Relaxed structures from a DFT study of one Xe atom in amorphous SiOCN with 11% H (modelled as Si40O40N18C10H14)

They can include metastable forms, forms that only their symmetry keeps from distorting, and reference structures, such as a clean host or a free molecule. Many lattices were held, and may come from another functional. Learned potentials proposed many of the starting structures, and made any amorphous part.

A cell of the film with one added Xe (10 C, 14 H, 18 N, 40 O, 40 Si and 1 Xe atoms), relaxed in r2SCAN+rVV10:
123
Lattice="11.6475 0.0188 0.1176 0.0186 11.5256 -0.0268 0.1177 -0.0266 11.4698" pbc="T T T"
O 2.374 11.369 0.009
O 0.14 4.116 0.338
H 6.255 3.094 0.368
Si 7.436 5.049 0.41
N 4.079 5.804 0.373
Si 5.238 7.092 0.606
C 9.306 5.114 0.736
O 11.598 6.918 0.736
O 7.442 9.303 0.717
Si 8.046 7.809 0.754
O 0.077 0.77 0.886
Si 10.328 3.566 0.943
Si 8.104 10.79 0.941
N 6.846 6.572 1.011
H 3.693 8.891 1.006
N 6.617 3.677 1.132
Si 11.226 10.785 1.272
C 4.415 8.382 1.652
Si 3.415 5.136 1.827
O 1.798 5.257 1.813
N 9.627 10.484 1.825
Si 0.713 6.482 2.038
H 5.128 9.151 1.957
O 7.188 0.055 2.06
O 4.042 3.665 2.101
N 9.048 7.662 2.122
O 0.677 10.234 2.19
Si 9.381 5.996 2.39
Si 5.61 3.356 2.516
H 11.24 2.184 2.77
C 10.542 3.028 2.771
N 1.683 7.756 2.806
Si 9.5 9.116 2.9
Si 3.443 7.675 3.049
O 5.682 1.827 3.071
H 9.584 2.627 3.141
O 3.858 6.089 3.061
O 8.287 5.177 3.278
C 10.962 5.996 3.271
Si 6.4 0.395 3.44
Si 0.821 9.148 3.365
Xe 2.351 1.352 3.583
O 5.35 10.68 3.671
O 5.927 4.362 3.757
N 10.857 8.778 3.893
O 8.248 9.322 3.923
Si 11.073 4.343 4.058
Si 7.034 5.396 4.28
O 6.682 6.997 4.285
H 1.781 4.016 4.374
Si 10.656 7.241 4.643
N 3.887 8.338 4.561
O 1.546 9.89 4.594
H 8.488 0.341 4.721
N 0.918 4.307 4.823
Si 7.702 8.142 4.92
Si 4.934 9.693 4.913
C 7.446 0.558 5
H 7.426 1.607 5.333
O 10.046 4.476 5.353
N 9.1 7.126 5.433
O 0.167 6.923 5.608
O 7.502 5.003 5.805
O 2.625 6.125 5.838
Si 1.093 5.613 5.93
C 6.561 9.238 5.928
Si 3.354 7.549 6.047
Si 2.222 10.152 6.02
N 3.906 10.571 5.996
Si 9.036 5.47 6.158
Si 7.066 11.038 6.487
O 4.741 7.209 6.782
O 1.368 11.35 6.767
N 2.344 8.653 6.937
O 5.764 0.214 7.321
Si 5.944 8.175 7.29
H 3.61 2.014 7.398
O 0.661 5.233 7.439
Si 4.538 10.725 7.602
O 8.18 11.066 7.662
N 9.529 5.256 7.789
H 2.239 3.036 7.876
C 2.816 2.142 8.148
O 6.866 7.065 8.104
Si 1.796 0.563 8.223
N 5.301 9.332 8.346
H 8.916 5.733 8.456
Si 11.062 4.989 8.557
Si 2.313 9.114 8.593
C 3.089 10.85 8.748
O 9.518 1.434 8.878
O 0.756 9.234 8.989
O 4.677 5.772 9.08
Si 8.865 11.458 9.074
O 9.989 10.29 9.184
N 11.555 3.492 9.328
Si 6.192 6.341 9.419
C 0.432 0.585 9.558
H 7.296 4.301 9.593
O 3.195 8.232 9.657
Si 10.761 2.014 9.753
O 11.057 6.037 9.814
Si 11.47 10.375 9.793
Si 3.499 2.337 9.886
Si 4.756 8.787 9.854
O 2.207 4.964 10.082
O 4.421 3.593 10.245
N 7.17 5.138 10.164
Si 3.833 5.109 10.301
O 4.454 1.105 10.367
Si 3.721 11.198 10.43
Si 1.117 3.805 10.475
N 5.766 7.62 10.489
H 6.918 11.249 10.592
C 7.939 0.071 10.754
H 7.857 1.15 10.943
N 2.069 2.426 10.892
O 4.758 10.061 10.882
O 9.236 7.525 10.992
Si 1.306 0.916 11.167
O 10.109 2.361 11.27
Si 10.431 6.4 11.261
O 11.449 9.952 11.352

A cell of the film with one added Xe (10 C, 14 H, 18 N, 40 O, 40 Si and 1 Xe atoms), relaxed in r2SCAN+rVV10:
123
Lattice="11.6475 0.0188 0.1176 0.0186 11.5256 -0.0268 0.1177 -0.0266 11.4698" pbc="T T T"
O 2.376 11.374 0.025
O 0.145 4.149 0.306
H 6.239 3.093 0.376
Si 7.429 5.044 0.426
N 4.082 5.791 0.381
Si 5.238 7.083 0.617
C 9.304 5.125 0.733
O 11.589 6.941 0.717
O 7.434 9.307 0.726
Si 8.043 7.816 0.758
O 0.079 0.791 0.89
Si 10.343 3.592 0.925
N 6.848 6.572 1.024
H 3.69 8.877 1.011
Si 8.084 10.799 0.951
N 6.584 3.679 1.145
Si 11.216 10.81 1.281
C 4.414 8.372 1.658
Si 3.395 5.138 1.833
O 1.783 5.287 1.798
N 9.614 10.506 1.834
Si 0.706 6.517 2.022
H 5.127 9.144 1.957
O 7.153 0.059 2.063
O 3.989 3.656 2.136
N 9.051 7.678 2.122
O 0.671 10.274 2.202
Si 9.383 6.011 2.386
Si 5.567 3.348 2.524
H 11.315 2.241 2.73
C 10.586 3.06 2.737
N 1.68 7.787 2.8
Si 9.501 9.132 2.906
O 5.603 1.811 3.064
H 9.648 2.62 3.109
O 3.838 6.088 3.069
Si 3.436 7.678 3.055
O 8.29 5.182 3.27
C 10.967 6.024 3.258
Si 6.329 0.383 3.43
Si 0.829 9.183 3.369
O 5.309 10.644 3.647
O 5.925 4.356 3.757
N 10.864 8.802 3.9
O 8.248 9.329 3.929
Si 11.094 4.37 4.031
H 1.808 4.026 4.336
Si 7.036 5.393 4.271
O 6.689 6.996 4.287
Si 10.667 7.257 4.64
N 3.882 8.326 4.574
O 1.576 9.942 4.582
H 8.378 0.283 4.664
N 0.944 4.313 4.787
Si 7.707 8.145 4.923
Si 4.937 9.676 4.918
C 7.363 0.543 4.987
H 7.398 1.597 5.299
O 10.078 4.521 5.332
N 9.11 7.138 5.434
O 0.19 6.928 5.591
Xe 10.716 1.269 5.744
O 7.517 5 5.791
Si 1.102 5.606 5.914
O 2.638 6.108 5.853
C 6.563 9.233 5.935
Si 2.256 10.137 6.02
N 3.931 10.563 6.009
Si 9.045 5.481 6.146
Si 3.365 7.531 6.06
Si 7.049 11.039 6.496
O 4.755 7.194 6.788
O 1.426 11.315 6.803
N 2.356 8.642 6.944
Si 5.953 8.165 7.299
O 5.766 0.21 7.365
H 3.634 1.998 7.414
O 0.65 5.22 7.416
Si 4.545 10.713 7.624
O 8.184 11.077 7.656
N 9.525 5.241 7.777
H 2.259 3.021 7.886
O 6.877 7.059 8.114
Si 1.822 0.551 8.248
C 2.838 2.129 8.161
H 8.9 5.695 8.448
N 5.307 9.317 8.36
Si 11.058 4.983 8.544
Si 2.315 9.107 8.604
C 3.103 10.836 8.776
O 9.505 1.436 8.908
O 0.758 9.232 9.003
O 4.688 5.763 9.084
Si 8.857 11.456 9.081
O 9.989 10.297 9.185
N 11.562 3.487 9.312
Si 6.2 6.335 9.428
C 0.439 0.585 9.564
H 7.283 4.285 9.613
O 3.196 8.22 9.666
Si 10.766 2.015 9.755
O 11.045 6.036 9.799
Si 11.47 10.378 9.801
Si 3.513 2.33 9.9
Si 4.757 8.777 9.867
O 2.221 4.96 10.061
N 7.171 5.129 10.177
O 4.436 3.587 10.256
Si 3.844 5.102 10.304
O 4.462 1.097 10.392
Si 1.126 3.808 10.454
N 5.769 7.61 10.501
Si 3.729 11.19 10.456
H 6.903 11.245 10.597
C 7.923 0.068 10.758
H 7.84 1.149 10.937
N 2.073 2.43 10.892
O 4.763 10.047 10.901
O 9.225 7.533 10.986
Si 1.311 0.921 11.175
Si 10.422 6.409 11.247
O 10.12 2.377 11.268
O 11.439 9.969 11.364

A cell of the film with one added Xe (10 C, 14 H, 18 N, 40 O, 40 Si and 1 Xe atoms), relaxed in r2SCAN+rVV10:
123
Lattice="11.6475 0.0188 0.1176 0.0186 11.5256 -0.0268 0.1177 -0.0266 11.4698" pbc="T T T"
O 0.153 4.123 0.327
H 6.248 3.118 0.375
Si 7.449 5.057 0.449
N 4.099 5.79 0.395
Si 5.251 7.089 0.621
C 9.327 5.114 0.737
O 11.615 6.92 0.722
O 7.458 9.307 0.72
Si 8.062 7.813 0.761
O 0.089 0.779 0.871
Si 10.348 3.565 0.936
Si 8.115 10.798 0.933
N 6.858 6.584 1.043
H 3.703 8.886 1.005
N 6.606 3.684 1.153
Si 11.242 10.793 1.259
C 4.427 8.382 1.653
Si 3.425 5.122 1.844
O 1.81 5.258 1.811
N 9.644 10.494 1.814
O 7.193 0.066 2.046
Si 0.733 6.49 2.024
H 5.14 9.152 1.955
N 9.078 7.668 2.119
O 4.021 3.64 2.151
O 0.703 10.257 2.171
Si 9.416 6.002 2.381
Si 5.602 3.342 2.538
H 11.33 2.209 2.746
C 10.593 3.022 2.76
N 1.703 7.767 2.791
Si 9.528 9.127 2.891
Si 3.458 7.672 3.045
O 5.675 1.815 3.101
H 9.66 2.577 3.14
O 3.867 6.085 3.069
O 8.315 5.171 3.252
C 10.993 6 3.263
Si 0.855 9.171 3.342
Si 6.409 0.381 3.436
O 5.368 10.659 3.66
O 5.947 4.365 3.762
N 10.894 8.793 3.878
O 8.276 9.335 3.913
Si 11.102 4.342 4.043
Si 7.058 5.416 4.239
O 6.715 7.015 4.226
H 1.81 3.992 4.352
O 1.593 9.941 4.549
Si 10.696 7.254 4.625
N 3.903 8.326 4.557
H 8.505 0.254 4.687
N 0.947 4.279 4.808
Si 7.73 8.144 4.895
Si 4.95 9.678 4.905
C 7.477 0.51 4.982
H 7.505 1.558 5.311
O 10.075 4.482 5.338
N 9.14 7.149 5.41
O 0.198 6.908 5.591
O 7.542 5.068 5.762
O 2.648 6.105 5.827
Si 1.117 5.591 5.915
C 6.583 9.205 5.921
Si 3.371 7.531 6.037
Si 2.241 10.153 5.997
N 3.921 10.562 5.98
Si 9.075 5.5 6.13
Si 7.095 10.989 6.473
O 1.385 11.348 6.747
O 4.759 7.173 6.766
N 2.354 8.645 6.915
O 5.787 0.127 7.31
Si 5.959 8.137 7.283
H 3.59 2.008 7.38
O 0.682 5.218 7.425
Si 4.541 10.677 7.591
O 8.21 11.052 7.646
Xe 6.46 3.015 7.706
N 9.554 5.287 7.766
H 2.223 3.023 7.876
C 2.811 2.135 8.143
O 6.88 7.039 8.111
Si 1.803 0.55 8.211
N 5.292 9.283 8.335
H 8.961 5.807 8.417
Si 11.078 4.993 8.544
Si 2.313 9.098 8.576
C 3.094 10.831 8.732
O 9.534 1.425 8.869
O 0.755 9.224 8.967
O 4.696 5.758 9.105
Si 8.876 11.452 9.066
O 9.992 10.28 9.192
N 11.563 3.494 9.317
Si 6.213 6.33 9.44
C 0.441 0.576 9.544
H 7.479 4.388 9.619
O 3.185 8.212 9.647
Si 10.773 2.012 9.743
O 11.068 6.041 9.802
Si 4.749 8.76 9.85
Si 11.478 10.367 9.785
Si 3.504 2.331 9.88
O 2.218 4.967 10.083
N 7.217 5.175 10.21
O 4.459 1.092 10.344
O 4.412 3.583 10.29
Si 3.842 5.104 10.322
Si 3.726 11.186 10.412
Si 1.127 3.806 10.464
N 5.77 7.611 10.501
H 6.924 11.238 10.581
C 7.942 0.071 10.741
H 7.847 1.15 10.923
N 2.07 2.421 10.878
O 4.757 10.044 10.865
O 9.248 7.526 10.993
Si 1.316 0.911 11.151
O 10.122 2.363 11.26
Si 10.443 6.4 11.252
O 11.472 9.949 11.345
O 2.501 11.34 11.463

A cell of the film with one added Xe (10 C, 14 H, 18 N, 40 O, 40 Si and 1 Xe atoms), relaxed in r2SCAN+rVV10:
123
Lattice="11.6475 0.0188 0.1176 0.0186 11.5256 -0.0268 0.1177 -0.0266 11.4698" pbc="T T T"
O 2.362 11.387 0.037
O 0.127 4.162 0.309
H 6.223 3.101 0.385
Si 7.41 5.054 0.435
N 4.064 5.802 0.392
Si 5.221 7.093 0.628
C 9.285 5.136 0.74
O 11.569 6.953 0.725
O 7.418 9.319 0.731
Si 8.025 7.827 0.765
O 0.061 0.805 0.899
Si 10.325 3.604 0.928
N 6.831 6.582 1.034
H 3.673 8.887 1.021
Si 8.066 10.811 0.957
N 6.565 3.689 1.154
Si 11.196 10.825 1.294
C 4.396 8.382 1.669
Si 3.375 5.15 1.842
O 1.763 5.301 1.805
N 9.594 10.518 1.844
Si 0.686 6.531 2.03
H 5.109 9.154 1.968
O 7.13 0.068 2.068
O 3.967 3.667 2.144
N 9.034 7.689 2.128
O 0.647 10.296 2.223
Si 9.364 6.021 2.393
Si 5.545 3.358 2.531
H 11.297 2.253 2.728
C 10.569 3.071 2.737
N 1.659 7.802 2.809
Si 9.482 9.143 2.915
O 5.579 1.82 3.068
H 9.631 2.631 3.11
O 3.815 6.099 3.079
Si 3.415 7.69 3.066
O 8.27 5.193 3.276
C 10.948 6.034 3.267
Si 6.306 0.392 3.436
Si 0.807 9.198 3.384
O 5.288 10.652 3.655
O 5.904 4.365 3.764
N 10.843 8.814 3.912
O 8.227 9.335 3.937
Si 11.076 4.377 4.036
H 1.79 4.036 4.342
Si 7.016 5.4 4.279
O 6.669 7.003 4.298
Si 10.648 7.267 4.648
N 3.863 8.336 4.585
O 1.557 9.951 4.599
H 8.35 0.291 4.667
N 0.926 4.322 4.793
Si 7.689 8.15 4.933
Si 4.92 9.685 4.928
C 7.337 0.553 4.993
H 7.376 1.607 5.305
O 10.057 4.515 5.337
N 9.091 7.141 5.441
Xe 10.729 1.167 5.635
O 0.172 6.937 5.599
O 7.499 5.002 5.798
Si 1.085 5.616 5.92
O 2.621 6.118 5.861
C 6.547 9.241 5.945
Si 2.242 10.145 6.035
N 3.917 10.572 6.022
Si 3.348 7.54 6.071
Si 9.028 5.481 6.151
Si 7.032 11.049 6.503
O 4.739 7.203 6.798
O 1.417 11.324 6.82
N 2.342 8.651 6.959
Si 5.937 8.173 7.309
O 5.753 0.219 7.378
H 3.624 2.006 7.427
O 0.634 5.231 7.423
Si 4.532 10.722 7.637
O 8.172 11.087 7.658
N 9.509 5.246 7.782
H 2.25 3.03 7.895
O 6.862 7.069 8.124
C 2.828 2.139 8.173
Si 1.812 0.561 8.263
N 5.293 9.325 8.371
H 8.884 5.704 8.451
Si 11.042 4.994 8.551
Si 2.302 9.117 8.618
C 3.092 10.846 8.79
O 9.499 1.446 8.9
O 0.746 9.243 9.019
O 4.671 5.776 9.094
Si 8.847 11.469 9.082
O 9.978 10.309 9.191
N 11.55 3.499 9.317
Si 6.184 6.345 9.438
C 0.426 0.597 9.573
H 7.267 4.295 9.622
O 3.183 8.231 9.682
Si 10.753 2.027 9.758
O 11.026 6.047 9.805
Si 11.456 10.389 9.812
Si 3.5 2.342 9.912
Si 4.744 8.788 9.88
O 2.206 4.972 10.069
N 7.153 5.139 10.186
O 4.421 3.599 10.267
Si 3.828 5.114 10.314
O 4.449 1.11 10.406
Si 1.112 3.82 10.461
N 5.754 7.619 10.512
Si 3.717 11.202 10.47
H 6.894 11.256 10.596
C 7.913 0.082 10.761
H 7.825 1.162 10.941
N 2.058 2.442 10.902
O 4.752 10.059 10.914
O 9.206 7.544 10.992
Si 1.296 0.933 11.185
O 10.102 2.389 11.269
Si 10.403 6.42 11.254
O 11.422 9.984 11.377

A cell of the film with one added Xe (10 C, 14 H, 18 N, 40 O, 40 Si and 1 Xe atoms), relaxed in r2SCAN+rVV10:
123
Lattice="11.8071 -0.0246 -0.1788 -0.0242 11.4162 0.0065 -0.1796 0.0069 11.4107" pbc="T T T"
O 10.576 7.381 -0.146
O 5.896 7.719 -0.053
Si 10.045 10.133 -0.093
C 2.251 3.481 0.048
Si 5.214 6.206 -0.035
C 0.741 0.796 0.053
Si 7.712 4.768 0.345
Si 9.017 7.56 0.294
C 3.325 6.576 0.354
Si 10.782 3.933 0.468
H 3.832 10.593 0.543
N 1.539 9.349 0.648
C 4.27 9.602 0.633
O 4.027 1.294 0.773
Si 1.282 2.335 1.105
N 6.114 5.097 1.057
Si 2.956 8.412 1.131
Si 2.647 5.106 1.326
H 5.128 9.644 1.313
C 9.193 4.329 1.381
N 10.848 10.023 1.425
Si 0.69 10.671 1.376
O 11.756 3.08 1.505
H 9.053 3.388 1.931
N 9.187 7.699 1.988
H 9.307 5.127 2.127
Si 3.868 1.668 2.338
O 2.311 2.224 2.401
Si 5.408 4.251 2.42
O 3.871 4.761 2.375
H 0.339 5.378 2.413
H 8.343 7.853 2.537
Si 10.485 8.721 2.5
O 5.154 2.624 2.57
C 1.385 5.517 2.682
O 2.722 8.083 2.706
O 1.271 11.097 2.845
O 0.041 7.912 2.85
Si 1.446 7.259 3.303
Xe 6.95 10.665 3.28
O 3.794 0.453 3.402
H 1.61 4.788 3.47
H 8.485 1.887 3.58
N 6.384 4.445 3.788
H 6.698 5.393 3.994
O 9.976 9.211 3.964
Si 2.34 0.055 4.081
H 9.325 3.33 4.138
C 8.647 2.527 4.459
H 1.657 2.308 4.586
O 10.346 0.264 4.874
O 1.533 7.575 4.906
O 2.563 10.08 4.899
Si 7.064 3.378 4.978
C 1.683 1.4 5.204
Si 10.451 10.1 5.214
H 0.627 1.144 5.35
Si 1.597 9.025 5.646
Si 9.555 1.468 5.67
O 6.038 2.316 5.685
H 8.87 7.596 5.758
O 0.147 9.722 5.758
O 7.5 4.442 6.094
H 0.733 6.335 6.164
N 8.093 7.112 6.2
O 9.482 9.759 6.469
O 10.693 2.236 6.558
O 9.96 5.059 6.624
O 8.491 0.726 6.665
Si 8.416 5.524 6.807
Si 2.336 1.94 6.883
N 0.757 5.68 6.937
N 6.81 9.775 6.949
O 3.901 1.572 7.009
O 2.38 3.564 7.06
O 5.591 7.347 7.131
O 2.086 8.698 7.128
Si 5.452 1.968 7.163
Si 7.042 8.07 7.169
Si 8.312 10.627 7.208
O 3.577 5.897 7.253
Si 2.214 5.086 7.58
Si 11.212 5.166 7.653
O 4.054 10.302 7.768
O 6.066 0.653 7.888
Si 11.514 2.134 7.962
N 1.222 1.329 8.114
O 5.814 3.21 8.137
Si 5.633 10.516 8.057
Si 4.599 6.698 8.25
O 7.997 5.384 8.363
Si 2.873 9.347 8.371
N -0.033 3.76 8.725
O 10.681 6.245 8.775
N 7.574 7.921 8.821
O 8.475 10.516 8.822
O 10.667 1.171 8.96
N 2.097 5.309 9.304
C 3.694 7.99 9.288
N 1.764 10.215 9.399
Si 7.311 6.373 9.452
Si 1.636 0.508 9.634
Si 5.842 3.905 9.591
C 5.522 5.722 9.573
Si 7.619 9.401 9.675
N 5.954 9.919 9.662
O 3.09 1.222 9.837
Si 0.995 4.261 10.12
Si 2.434 6.83 10.074
N 0.88 7.582 10.1
Si 11.309 6.57 10.237
O 11.046 9.802 10.195
Si 0.766 9.243 10.447
O 4.728 3.16 10.492
O 7.218 3.744 10.504
Si 4.861 8.895 10.536
Si 10.638 1.257 10.582
O 10.166 2.779 10.837
Si 3.467 2.324 10.959
N 7.997 6.266 11.017
O 9.477 0.279 11.128
N 8.471 9.158 11.125
N -0.173 5.083 11.168

A cell of the film with one added Xe (10 C, 14 H, 18 N, 40 O, 40 Si and 1 Xe atoms), relaxed in r2SCAN+rVV10:
123
Lattice="11.8071 -0.0246 -0.1788 -0.0242 11.4162 0.0065 -0.1796 0.0069 11.4107" pbc="T T T"
O 10.6 7.366 -0.148
Si 10.064 10.118 -0.093
Si 5.235 6.197 -0.028
O 5.908 7.714 -0.048
C 0.76 0.782 0.055
C 2.274 3.468 0.056
Si 9.043 7.541 0.299
Si 7.729 4.752 0.356
C 3.346 6.567 0.354
Si 10.803 3.917 0.47
H 3.795 10.586 0.462
N 1.544 9.328 0.641
C 4.266 9.616 0.599
O 4.059 1.284 0.774
Si 1.303 2.32 1.109
N 6.129 5.084 1.064
Si 2.969 8.408 1.118
Si 2.666 5.1 1.329
H 5.12 9.727 1.275
C 9.213 4.307 1.386
N 10.866 10.007 1.425
Si 0.708 10.655 1.376
O -0.029 3.091 1.687
H 9.073 3.359 1.924
N 9.215 7.673 1.991
H 9.326 5.097 2.141
Si 3.894 1.647 2.339
O 2.334 2.198 2.403
Si 5.422 4.245 2.431
O 3.885 4.761 2.388
H 0.344 5.398 2.373
H 8.365 7.807 2.537
Si 10.482 8.723 2.514
O 5.166 2.618 2.58
C 1.386 5.522 2.663
O 2.716 8.087 2.691
O 1.301 11.077 2.841
O 0.041 7.934 2.933
Si 1.457 7.255 3.306
O 3.83 0.422 3.395
H 1.584 4.789 3.456
H 8.414 1.754 3.628
Xe 5.886 8.367 3.74
N 6.409 4.429 3.794
O 9.905 9.248 3.945
H 9.311 3.214 4.04
H 6.733 5.375 3.995
Si 2.371 0.034 4.076
C 8.632 2.454 4.45
H 1.692 2.289 4.586
O 10.386 0.252 4.897
O 1.61 7.535 4.911
O 2.587 10.06 4.9
Si 7.082 3.353 4.981
C 1.715 1.38 5.202
Si 10.456 10.081 5.206
H 0.658 1.124 5.343
Si 1.621 8.995 5.635
Si 9.574 1.449 5.68
O 6.045 2.306 5.691
H 8.876 7.557 5.718
O 0.15 9.651 5.689
O 7.547 4.409 6.091
H 0.762 6.312 6.163
N 8.138 7.086 6.232
O 9.52 9.743 6.487
O 10.708 2.233 6.561
O 9.992 5.028 6.631
O 8.519 0.705 6.682
Si 8.45 5.494 6.819
Si 2.358 1.922 6.885
N 0.786 5.666 6.943
O 3.92 1.553 7.03
N 6.847 9.755 6.958
O 2.403 3.547 7.058
O 5.625 7.332 7.143
O 2.085 8.698 7.13
Si 5.472 1.953 7.172
Si 7.081 8.049 7.185
Si 8.346 10.607 7.224
O 3.608 5.877 7.254
Si 2.242 5.068 7.581
Si 11.242 5.148 7.657
O 4.082 10.277 7.762
O 6.089 0.635 7.888
Si 11.534 2.12 7.962
N 1.239 1.311 8.111
O 5.842 3.194 8.143
Si 5.661 10.497 8.055
Si 4.625 6.682 8.254
O 8.016 5.358 8.371
Si 2.892 9.334 8.367
N -0.006 3.743 8.729
O 10.703 6.226 8.774
N 7.605 7.9 8.836
O 8.503 10.496 8.838
O 10.686 1.157 8.961
N 2.124 5.291 9.306
C 3.713 7.973 9.281
N 1.784 10.201 9.399
Si 7.336 6.351 9.461
Si 1.654 0.494 9.634
Si 5.864 3.891 9.597
C 5.545 5.709 9.581
Si 7.641 9.382 9.685
N 5.978 9.901 9.661
O 3.105 1.21 9.842
Si 1.021 4.245 10.124
Si 2.456 6.815 10.071
N 0.9 7.566 10.093
Si 11.331 6.554 10.235
O 11.061 9.787 10.191
Si 0.78 9.228 10.44
O 4.744 3.149 10.489
O 7.236 3.728 10.514
Si 4.878 8.881 10.529
Si 10.657 1.242 10.583
O 10.186 2.764 10.839
Si 3.487 2.312 10.963
N 8.018 6.248 11.027
O 9.496 0.265 11.13
N 8.49 9.141 11.137
N -0.152 5.067 11.168

A cell of the film with one added Xe (10 C, 14 H, 18 N, 40 O, 40 Si and 1 Xe atoms), relaxed in r2SCAN+rVV10:
123
Lattice="11.8071 -0.0246 -0.1788 -0.0242 11.4162 0.0065 -0.1796 0.0069 11.4107" pbc="T T T"
O 10.576 7.394 -0.084
O 5.899 7.74 -0.07
Si 10.037 10.146 -0.108
C 0.732 0.821 0.046
Si 5.2 6.231 -0.037
C 2.263 3.504 0.072
Si 7.681 4.758 0.289
Si 8.999 7.572 0.299
C 3.342 6.614 0.361
Si 10.764 3.935 0.458
H 3.855 10.628 0.54
N 1.551 9.386 0.643
C 4.295 9.638 0.638
O 4.013 1.299 0.771
N 6.102 5.1 1.032
Si 1.275 2.36 1.115
Si 2.972 8.459 1.132
C 9.141 4.305 1.303
Si 2.691 5.139 1.321
H 5.152 9.685 1.321
N 10.843 10.059 1.406
Si 0.688 10.702 1.368
O 11.742 3.099 1.51
H 8.994 3.387 1.887
H 9.198 5.135 2.008
N 9.175 7.744 1.986
H 0.4 5.537 2.19
Si 3.863 1.675 2.336
O 2.306 2.235 2.408
Si 5.419 4.256 2.406
O 3.888 4.784 2.393
Si 10.477 8.772 2.491
O 5.151 2.631 2.554
C 1.405 5.602 2.591
H 8.346 7.882 2.559
O 2.747 8.149 2.71
O 1.264 11.127 2.838
O 0.072 8.03 2.881
Si 1.468 7.317 3.288
O 3.794 0.46 3.403
H 1.49 4.84 3.375
H 8.194 1.517 3.765
H 9.189 2.961 3.806
N 6.416 4.432 3.761
O 9.907 9.275 3.93
H 6.748 5.372 3.975
Si 2.33 0.079 4.078
Xe 10.478 5.45 4.146
C 8.532 2.338 4.419
H 1.647 2.337 4.57
O 10.387 0.261 4.926
O 1.585 7.562 4.901
O 2.533 10.108 4.907
Si 7.046 3.335 4.951
C 1.665 1.431 5.19
Si 10.435 10.087 5.213
H 0.608 1.173 5.324
Si 1.596 9.017 5.638
Si 9.547 1.453 5.686
O 5.979 2.321 5.662
H 8.82 7.527 5.727
O 0.115 9.641 5.728
O 7.528 4.381 6.063
N 8.073 7.067 6.238
H 0.666 6.416 6.295
O 9.468 9.733 6.465
O 10.67 2.268 6.558
O 8.497 0.713 6.691
Si 2.303 1.967 6.873
O 9.872 4.925 6.88
Si 8.356 5.473 6.859
N 6.802 9.775 6.938
O 3.86 1.583 7.013
N 0.691 5.705 7.015
Si 5.411 1.981 7.147
O 2.34 3.594 7.055
O 5.558 7.362 7.129
O 2.072 8.711 7.128
Si 7.021 8.065 7.171
Si 8.309 10.61 7.207
O 3.524 5.934 7.258
Si 2.174 5.107 7.604
Si 11.179 5.166 7.774
O 4.045 10.314 7.755
O 6.044 0.671 7.866
Si 11.496 2.15 7.963
Si 5.624 10.531 8.04
N 1.2 1.342 8.099
O 5.756 3.24 8.102
Si 4.56 6.725 8.25
O 7.84 5.371 8.376
Si 2.86 9.371 8.365
N -0.02 3.756 8.78
N 7.544 7.931 8.823
O 8.475 10.511 8.818
O 10.653 1.172 8.948
O 10.64 6.275 8.854
N 2.1 5.324 9.332
C 3.677 8.023 9.293
N 1.749 10.237 9.389
Si 7.246 6.403 9.469
Si 1.618 0.529 9.623
Si 5.799 3.927 9.559
C 5.464 5.744 9.581
Si 7.606 9.412 9.671
N 5.947 9.946 9.651
O 3.068 1.244 9.831
Si 2.434 6.853 10.089
N 0.877 7.596 10.129
Si 1.008 4.275 10.157
O 11.042 9.807 10.188
Si 11.31 6.593 10.294
O 7.182 3.748 10.448
Si 0.767 9.264 10.448
O 4.713 3.162 10.476
Si 4.86 8.923 10.532
Si 10.63 1.263 10.57
O 10.167 2.785 10.819
Si 3.456 2.335 10.96
N 7.98 6.279 11.009
O 9.463 0.29 11.108
N 8.465 9.166 11.114
N -0.175 5.093 11.193
